Relaxed structures: amorphous Ge36Se57S7

A learned potential made each cell by melting and quenching, and DFT then relaxed it at 0 K.

A cell of the glass, with its volume free (36 Ge, 7 S and 57 Se atoms), relaxed in r2SCAN+rVV10:
100
Lattice="14.4232 0 0 0 14.4232 0 0 0 14.4232" pbc="T T T"
Ge 13.831 0.786 0.033
Se 12.351 2.645 0.335
Ge 9.231 8.176 0.386
Se 10.519 6.212 0.54
Ge 3.414 11.145 0.553
Se 3.085 6.75 0.67
Ge 6.879 7.562 0.832
Ge 14.401 3.741 0.855
Se 14.329 8.914 0.949
Se 13.085 13.133 0.923
S 7.163 11.202 1.129
Se 1.287 1.764 1.165
Ge 2.279 8.959 1.289
Se 6.595 5.34 1.638
Se 10.505 9.535 1.814
Ge 5.256 10.62 2.325
Se 2.193 12.354 2.383
Se 7.436 1.494 2.48
Ge 8.839 11.072 2.543
Se 10.145 13.014 2.451
Se 14.038 5.344 2.576
S 5.954 8.297 2.855
Se 3.218 4.744 3.613
Se 2.525 8.637 3.645
Ge 9.16 0.361 3.652
Se 11.271 1.487 3.842
Se 13.745 10.645 4.089
Ge 1.732 10.808 4.101
Se 5.516 12.157 4.237
Ge 0.996 4.827 4.421
Se 8.705 6.621 4.429
Ge 7.332 8.527 4.647
Ge 6.5 1.63 4.676
Se 8.51 10.543 4.842
Se 4.192 1.117 4.908
Se 0.365 2.703 5.304
Ge 4.138 3.458 5.402
Se 6.468 3.861 5.481
Se 8.037 0.152 5.745
Ge 11.882 0.246 5.793
S 14.033 13.984 5.774
Se 0.641 6.666 5.907
Se 11.406 8.848 5.889
Se 11.578 4.986 6.019
Ge 13.211 11.91 5.983
Ge 4.862 10.909 6.09
Se 10.913 12.513 6.127
Ge 10.166 6.856 6.304
Se 5.583 8.575 6.283
Se 2.503 11.095 6.382
Se 11.432 1.906 7.421
Se 3.237 4.23 7.441
Ge 13.442 5.716 7.354
Ge 1.286 2.918 7.496
Se 5.958 12.092 7.872
Ge 12.218 9.198 8.047
Se 13.961 10.754 7.965
Ge 8.392 9.265 8.141
Se 1.683 0.68 8.225
Se 9.023 6.867 8.336
Se 14.207 4.078 8.924
Se 12.989 7.254 9.122
Se 8.963 13.672 9.1
Ge 10.991 0.545 9.262
S 12.41 13.253 9.549
Ge 10.459 4.067 9.626
Se 8.04 3.597 9.709
Se 10.455 9.861 9.713
Ge 5.461 10.852 9.839
Se 5.026 2.371 9.999
Se 6.657 8.663 9.957
Ge 3.027 1.059 10.151
Ge 10.512 12.27 10.234
Se 3.402 9.931 10.304
Ge 1.886 11.947 10.628
Se 10.923 1.963 11.136
Se 3.764 13.493 11.112
Ge 8.311 1.738 11.211
Se 3.616 5.789 11.357
S 11.036 5.437 11.472
S 1.899 2.394 11.578
Se 6.759 11.792 11.644
Ge 3.849 3.48 11.728
Se 1.015 8.105 11.708
Se 13.84 0.094 12.163
Ge 7.149 9.518 12.222
Se 12.602 10.454 12.364
Se 7.406 5.961 12.466
Se 10.182 12.837 12.534
S 9.251 9.009 12.715
Ge 9.59 5.15 13.038
Ge 1.991 6.381 13.037
Ge 12.525 12.725 13.08
Se 0.139 4.909 13.205
Ge 0.246 9.761 13.226
Se 1.542 11.711 13.158
Se 5.427 8.59 13.623
Se 8.784 2.961 13.747
Se 4.75 2.978 13.881
Ge 6.737 4.249 13.961

A cell of the glass, with its volume free (36 Ge, 7 S and 57 Se atoms), relaxed in r2SCAN+rVV10:
100
Lattice="14.193 0 0 0 14.193 0 0 0 14.193" pbc="T T T"
Se 10.304 12.612 0.306
Se 13.953 12.363 0.748
Se 6.358 13.323 0.838
Se 3.035 1.54 1.046
Se 6.334 3.196 0.964
Se 11.72 6.264 1.024
Se 4.287 6.875 1.314
S 0.776 8.307 1.341
Ge 8.965 0.229 1.363
Ge 5.244 1.15 1.629
Se 12.968 1.752 1.638
Se 3.305 11.27 1.596
Ge 11.873 11.971 1.886
Se 11.56 9.612 1.98
Se 1.227 4.782 2.229
Ge 2.192 6.947 2.419
Ge 1.224 11.95 2.546
Ge 13.183 5.404 2.719
Se 9.764 3.35 3.045
Se 7.328 8.724 2.986
Ge 13.574 8.863 2.994
Ge 6.154 12.748 3.19
Ge 12.137 3.264 3.288
Ge 9.335 7.294 3.373
Ge 13.422 0.493 3.614
Se 4.53 11.028 3.58
Se 1.45 13.901 3.891
Se 5.575 0.74 3.951
Se 11.727 13.081 3.985
Se 0.45 10.525 4.274
Se 8.217 12.232 4.29
Se 13.053 7.033 4.43
Se 2.664 7.704 4.631
Se 4.644 4.105 4.727
Ge 2.326 2.837 4.821
Ge 7.97 9.911 4.874
Se 7.819 5.989 5.114
Se 12.994 2.195 5.24
Ge 9.193 3.99 5.249
Se 10.13 8.816 5.333
Ge 3.539 5.85 5.853
Se 8.097 2.19 6.31
Se 10.915 4.965 6.52
Se 2.74 1.061 6.553
Se 1.695 4.498 6.796
Ge 9.388 6.877 6.9
Se 6.741 9.743 6.891
S 12.553 10.915 6.86
Se 5.518 13.296 7.148
Ge 6.127 4.595 7.22
Se 2.047 11.247 7.345
Se 9.444 12.807 7.289
Se 4.835 6.805 7.509
Se 12.433 7.382 7.935
Ge 7.322 11.888 7.857
Ge 2.95 2.742 8.112
Ge 14.121 11.762 8.196
Se 13.747 14.084 8.274
Ge 8.792 2.593 8.585
Ge 12.115 9.625 8.62
Se 11.02 1.77 8.844
S 9.884 9.627 8.897
Se 4.992 3.328 9.025
Se 1.45 7.591 8.952
Se 4.568 13.608 9.25
Ge 9.745 14.003 9.322
Se 13.495 4.254 9.357
Se 8.056 4.704 9.373
Ge 3.114 11.741 9.404
Ge 9.473 7.16 9.603
Se 7.7 0.913 9.835
Ge 13.676 6.582 9.852
S 4.28 9.884 9.852
S 7.265 7.853 10.061
Se 13.571 10.576 10.217
Se 7.13 11.693 10.245
Ge 0.736 0.326 10.286
Se 2.128 2.216 10.316
Ge 2.852 8.346 10.68
Ge 9.321 10.952 10.682
S 10.698 12.697 10.871
Se 1.763 12.553 11.238
Ge 13.186 3.254 11.521
Se 4.137 6.52 11.489
Ge 6.824 4.737 11.754
Se 12.87 7.56 11.849
Se 13.283 0.913 11.904
Se 11.061 4.03 12.219
Ge 7.667 8.137 12.227
Se 5.373 1.21 12.377
Se 9.502 9.654 12.635
Se 2.138 9.187 12.796
Ge 7.312 2.497 12.936
S 0.276 4.366 13.006
Ge 12.591 5.57 13.154
Se 8.319 6.085 13.208
Se 9.205 1.132 13.309
Ge 4.106 7.948 13.392
Se 6.004 9.39 13.382
Ge 4.125 3.055 13.523

A cell of the glass, with its volume free (36 Ge, 7 S and 57 Se atoms), relaxed in r2SCAN+rVV10:
100
Lattice="14.5272 0 0 0 14.5272 0 0 0 14.5272" pbc="T T T"
Ge 5.676 11.548 0.038
Ge 3.501 9.176 0.271
Se 6.424 13.728 0.69
Ge 11.434 7.071 0.857
Se 0.889 2.958 1.111
Ge 4.603 5.929 1.083
Ge 1.026 6.846 1.11
Ge 6.832 8.093 1.281
S 3.969 11.187 1.344
S 1.494 9.009 1.384
Se 11.55 9.569 1.547
Ge 10.4 4.126 2.025
Ge 14.068 11.437 1.979
Se 11.347 1.933 2.264
Se 4.579 3.903 2.264
Se 8.047 3.95 2.431
Se 4.679 7.966 2.387
Ge 2.236 3.772 2.871
Se 8.52 7.601 2.881
Se 11.684 5.832 2.984
Se 8.29 11.539 2.983
Ge 9.754 9.649 3.068
S 12.307 12.638 3.135
Se 1.476 6.008 3.325
Se 1.554 12.516 3.324
Ge 0.349 1.146 3.798
S 14.028 9.669 3.795
Se 7.965 0.709 4.319
Se 2.534 2.152 4.536
Ge 11.693 2.151 4.644
Ge 8.186 3.059 4.598
Ge 12.409 11.076 4.632
Se 5.263 12.369 4.725
Ge 0.944 11.024 4.945
Se 13.824 2.991 5.078
Ge 7.373 11.376 5.188
Se 10.602 9.756 5.329
Se 10.243 3.777 5.523
Se 11.47 0.14 5.894
Se 6.483 4.099 5.871
Se 7.121 9.127 5.915
Ge 13.884 14.317 5.993
Se 2.549 9.721 6.078
Se 12.391 6.359 6.161
S 13.742 11.789 6.358
Ge 3.97 11.581 6.55
Ge 7.675 0.133 6.607
Se 2.568 13.508 6.646
Se 8.504 12.489 6.961
Se 5.507 0.755 7.433
Se 14.215 7.172 7.386
S 8.963 6.079 7.458
Ge 6.804 2.716 7.778
Se 8.915 1.621 7.985
Ge 11.107 6.319 8.171
Ge 6.592 9.459 8.214
Se 1.286 3.646 8.339
Se 14.043 0.143 8.458
Se 5.03 11.228 8.627
Se 5.598 7.374 8.724
Ge 1.534 13.537 8.77
Ge 14.381 5.377 8.986
Ge 7.495 6.011 9.141
Se 11.513 8.465 9.115
Se 12.124 4.613 9.471
Se 6.239 4.035 9.645
Se 1.294 11.314 9.615
Se 8.106 10.195 9.897
Se 3.159 0.155 10.106
Ge 2.616 4.43 10.272
Ge 9.623 8.46 10.511
Se 11.852 11.85 10.475
Se 1.023 6.287 10.797
Se 9.517 2.675 11.068
Se 8.652 6.391 11.142
Se 8.644 13.375 11.147
Ge 12.315 1.004 11.189
Ge 14.165 11.84 11.169
Ge 1.822 0.675 11.97
Ge 8.122 0.961 11.971
Se 5.852 1.592 12.084
Se 1.228 2.955 12.066
Se 5.061 12.072 12.297
Se 14.267 13.997 12.324
Ge 10.685 13.902 12.424
Ge 11.751 10.684 12.596
Se 14.063 10.089 12.747
Se 10.296 8.849 12.751
Se 12.708 2.407 13.179
Ge 10.43 2.773 13.288
Ge 5.125 14.207 13.298
Se 2.904 0.194 14.056
Se 9.236 0.824 14.137
Ge 2.827 3.124 14.121
Se 2.745 5.999 14.085
Se 11.05 12.297 14.17
Se 9.997 4.846 14.257
Se 13.645 6.644 14.31
Se 7.34 9.865 14.31
S 6.522 6.261 14.514

A cell of the glass, with its volume free (36 Ge, 7 S and 57 Se atoms), relaxed in r2SCAN+rVV10:
100
Lattice="14.3716 0 0 0 14.3716 0 0 0 14.3716" pbc="T T T"
Se 4.702 13.857 0.006
Ge 13.936 4.895 0.463
Ge 11.426 5.155 0.502
Se 7.554 2.592 0.574
Se 9.584 12.428 0.594
Se 1.678 10.498 1.379
Ge 11.389 11.189 1.512
Ge 0.524 12.573 1.481
Se 7.038 8.094 1.614
Se 3.704 3.021 1.897
Ge 3.058 5.458 2.147
Se 7.856 12.181 2.191
Ge 6.011 3.024 2.337
Ge 4.081 0.038 2.383
Se 1.524 0.054 2.372
Se 0.62 4.882 2.532
Se 10.208 5.049 2.565
Se 12.8 2.11 2.659
Se 10.48 9.323 2.711
Ge 8.087 9.859 2.71
Se 12.959 12.255 2.943
Se 4.849 12.083 3.197
Se 6.621 5.104 3.342
Se 6.847 1.141 3.53
Ge 11.336 0.252 3.595
Ge 1.971 10.022 3.696
Ge 11.432 3.517 3.913
Se 4.07 8.935 4.068
Se 0.55 8.228 4.428
Se 2.934 5.109 4.799
Se 7.725 9.324 4.951
Se 9.821 12.203 5.124
Se 9.974 2.176 5.225
Ge 5.338 4.845 5.297
Ge 2.637 7.511 5.31
Ge 10.151 9.748 5.333
Se 1.632 11.72 5.305
Ge 3.901 12.494 5.295
Se 12.945 4.664 5.484
Se 13.024 0.013 5.583
Ge 5.8 1.154 5.638
Se 3.56 0.436 5.8
S 5.952 3.165 6.621
Se 5.925 6.69 6.647
Ge 11.543 12.768 6.562
S 7.309 14.209 6.633
Se 9.347 6.014 6.854
Ge 11.856 1.839 7.002
S 4.882 11.375 6.984
Ge 11.68 5.631 7.225
Se 12.607 10.866 7.461
Se 0.642 2.356 7.615
Se 2.478 7.904 7.645
Ge 6.187 12.85 8.038
Ge 1.168 4.768 8.114
Se 10.423 14.17 8.221
Ge 4.233 6.442 8.34
Se 12.79 7.413 8.258
Se 1.182 13.236 8.605
Se 3.474 4.255 8.682
Se 7.897 2.101 9.008
Ge 9.231 5.362 9.141
S 7.796 11.962 9.232
Ge 13.596 12.088 9.235
Se 11.39 4.245 9.259
Se 4.761 14.172 9.398
Ge 0.656 1.006 9.515
Ge 6.885 9.854 9.979
Ge 11.928 13.685 10.025
Se 7.545 4.136 10.212
Se 5.421 6.868 10.354
Ge 12.172 6.467 10.477
Ge 6.457 0.94 10.565
Se 0.196 4.631 10.606
Se 9.562 7.252 10.607
Se 4.582 10.705 10.57
Se 12.998 1.25 10.769
Se 1.816 8.139 10.866
Se 13.985 10.537 10.96
Se 2.38 1.337 11.127
Ge 4.113 8.589 11.35
Se 10.812 12.646 11.818
Se 5.376 2.548 11.925
Ge 1.405 6.187 12.05
Ge 1.461 3.214 12.166
Se 7.686 14.179 12.232
Se 7.908 9.92 12.465
Ge 12.883 11.775 12.677
S 2.961 4.784 12.794
Ge 9.357 6.041 12.76
Se 10.506 3.968 12.952
Se 7.062 5.969 13.203
Ge 6.725 8.343 13.64
Ge 6.23 1.078 13.655
S 0.006 6.779 13.657
Se 4.335 8.34 13.684
Se 14.242 13.411 13.71
Se 14.266 2.732 13.847
Se 12.389 9.989 14.11
S 10.617 7.172 14.204

A cell of the glass, with its volume free (36 Ge, 7 S and 57 Se atoms), relaxed in r2SCAN+rVV10:
100
Lattice="14.2917 0 0 0 14.2917 0 0 0 14.2917" pbc="T T T"
Se 1.655 2.169 0.515
Se 11.919 13.618 0.573
Se 7.797 13.57 0.73
Ge 11.551 1.675 0.829
Ge 13.986 3.465 0.8
Se 9.594 10.485 0.772
Se 9.216 2.077 1.033
Se 10.767 5.939 0.953
Se 0.333 5.761 1.124
Se 7.071 5.034 1.309
Ge 9.899 12.744 1.484
Ge 9.276 4.287 1.81
Se 4.773 7.57 2.204
S 12.744 2.635 2.477
Se 12.67 10.069 2.576
Ge 2.384 2.212 2.769
Se 2.561 10.41 2.869
Ge 6.8 6.632 3.021
S 2.604 0.013 3.122
Se 4.311 3.525 3.261
Ge 10.648 6.441 3.282
Se 8.847 8.15 3.428
Se 6.498 10.478 3.735
Ge 4.454 9.283 3.844
Se 10.075 13.12 3.827
Se 9.839 4.383 4.107
S 0.979 3.175 4.205
Ge 11.958 11.724 4.172
Se 6.219 13.948 4.186
Se 12.766 6.655 4.342
Se 13.997 12.956 4.48
Ge 12.893 8.966 4.686
Ge 2.764 4.414 4.818
Se 1.989 6.671 4.84
Ge 1.39 11.259 4.787
Ge 4.005 14.049 4.842
Se 6.609 5.917 5.243
Se 8.523 1.695 5.813
Ge 8.102 7.791 5.828
Se 11.184 10.161 5.834
Se 0.551 9.397 6.022
Ge 6.555 9.949 6.073
Se 12.177 1.252 6.181
Se 4.417 8.821 6.165
Se 3.063 12.248 6.187
Se 4.318 1.254 6.642
Ge 6.717 14.233 6.618
Se 10.129 6.794 6.754
Se 3.399 4.308 7.096
Ge 1.825 6.056 7.171
Ge 10.175 1.362 7.434
S 1.221 1.49 7.381
Se 7.015 11.738 7.416
Ge 7.986 3.939 7.568
Se 13.898 5.435 7.769
Ge 13.621 0.526 7.908
Se 13.929 12.451 8.01
Ge 2.728 14.28 8.236
Se 9.826 13.628 8.635
Se 6.121 2.765 8.882
Se 10.114 3.275 8.857
Ge 9.529 7.186 9.01
Se 2.368 7.415 9.005
Se 8.942 9.474 8.971
Se 7.377 6.144 9.153
Ge 0.169 6.661 9.741
Se 12.979 1.318 10.042
Ge 12.589 8.317 10.24
Se 11.167 6.298 10.429
Se 5.176 9.586 10.361
Se 1.115 10.237 10.398
Ge 14.1 12.241 10.36
Ge 11.192 14.105 10.532
Ge 8.48 2.161 10.761
S 5.332 13.153 10.821
Se 3.202 2.039 10.913
Ge 7.534 9.541 10.901
Ge 5.254 3.248 11.023
Se 11.968 11.966 11.311
Se 0.457 4.904 11.465
Ge 7.352 5.847 11.537
Se 1.137 13.867 11.491
Se 8.401 11.615 11.635
Se 5.017 5.45 11.838
Ge 4.645 11.31 11.932
Ge 4.608 0.515 12.136
Se 10.02 0.809 12.258
Se 8.799 4.202 12.305
Se 8.08 7.888 12.536
S 6.256 1.943 12.633
Ge 0.784 9.52 12.626
Se 13.031 8.244 12.795
Ge 2.496 12.364 12.768
S 2.239 7.877 13.009
Ge 0.485 6.458 13.181
Se 12.532 2.86 13.304
Ge 7.752 11.489 13.898
Se 5.594 10.547 14.035
Se 3.742 13.899 14.128
Se 0.955 11.238 14.205

A cell of the glass, with its volume free (36 Ge, 7 S and 57 Se atoms), relaxed in r2SCAN+rVV10:
100
Lattice="14.3093 0 0 0 14.3093 0 0 0 14.3093" pbc="T T T"
Ge 9.426 3.861 0.19
Se 7.74 11.1 0.677
S 1.153 3.752 0.828
Se 2.3 9.685 1.258
Se 4.641 12.801 1.329
Se 10.757 2.282 1.37
Se 7.522 4.659 1.425
Ge 3.269 3.399 1.522
Se 5.832 8.034 1.649
Se 9.855 7.949 1.787
Ge 0.459 11.163 1.817
Ge 2.686 14.102 1.827
Ge 7.828 6.87 2.291
Se 3.674 5.394 2.742
Se 12.744 5.576 2.679
Se 7.504 1.084 2.873
Ge 0.306 4.116 2.862
Se 13.136 9.861 2.876
Se 3.369 1.627 3.14
Ge 11.721 3.493 3.123
Se 1.145 12.937 3.236
S 13.546 2.293 3.626
Se 11.13 13.124 3.816
Se 4.19 9.962 4.335
Se 2.023 4.85 4.363
Se 8.001 11.665 4.399
Ge 8.251 2.592 4.571
Se 7.948 7.331 4.647
Ge 12.3 11.251 4.636
Se 10.037 4.12 4.679
Ge 7.302 13.904 4.717
Se 6.191 3.715 5.134
Se 10.798 9.536 5.422
Ge 5.878 11.235 5.407
Se 0.102 7.626 5.582
Se 5.148 13.501 5.618
Ge 6.56 5.924 5.935
S 4.367 6.569 6.161
Se 8.658 0.874 6.255
Se 13.91 11.782 6.261
Ge 10.79 13.621 6.278
Ge 4.326 8.803 6.392
Ge 12.311 8.163 6.589
S 12.191 1.104 6.659
Se 14.099 3.922 6.723
Se 10.994 6.269 6.987
Se 6.185 9.864 7.358
Ge 0.862 8.154 7.738
Se 2.623 9.663 7.865
Se 1.145 0.482 7.97
Se 7.667 6.137 8.046
Ge 1.448 3.046 8.244
Ge 12.593 5.016 8.261
Se 3.993 4.262 8.379
Se 7.653 12.471 8.429
Ge 12.926 0.151 8.548
Se 10.863 10.98 8.583
Ge 13.201 11.799 8.664
Se 6.309 1.397 8.782
Se 13.165 8.814 8.783
S 1.485 6.333 9.007
Se 10.925 3.598 9.243
Ge 5.68 5.722 9.304
Se 4.12 12.522 9.309
Ge 9.511 12.317 9.888
Ge 6.161 13.603 9.862
Ge 2.491 14.143 9.886
Ge 4.831 2.727 9.995
Ge 12.582 2.12 10.122
Se 4.897 7.825 10.101
Se 9.818 0.354 10.189
Ge 13.746 5.861 10.331
Se 0.316 3.435 10.473
Ge 2.703 7.19 10.796
Se 0.85 12.855 11.012
Se 6.298 4.303 11.198
Se 3.33 1.521 11.381
S 8.934 10.895 11.497
S 1.483 8.82 11.671
Se 2.67 5.282 12.15
Se 6.429 13.737 12.254
Ge 10.216 0.911 12.488
Se 12.339 1.911 12.517
Se 7.851 7.783 12.627
Se 4.778 9.971 12.744
Se 11.669 8.946 12.926
Se 8.351 2.316 13.043
Ge 8.224 12.329 13.024
Ge 4.958 5.416 13.198
Se 10.727 5.358 13.216
Ge 1.544 12.667 13.259
Ge 1.327 7.676 13.727
Ge 9.947 7.533 13.753
Se 10.155 13.371 13.934
Se 13.83 11.733 14.04
Se 4.728 3.047 14.053
Ge 6.615 9.232 14.075
Se 1.647 0.54 14.15
Ge 3.458 11.302 14.224
Se 13.271 7.762 14.257
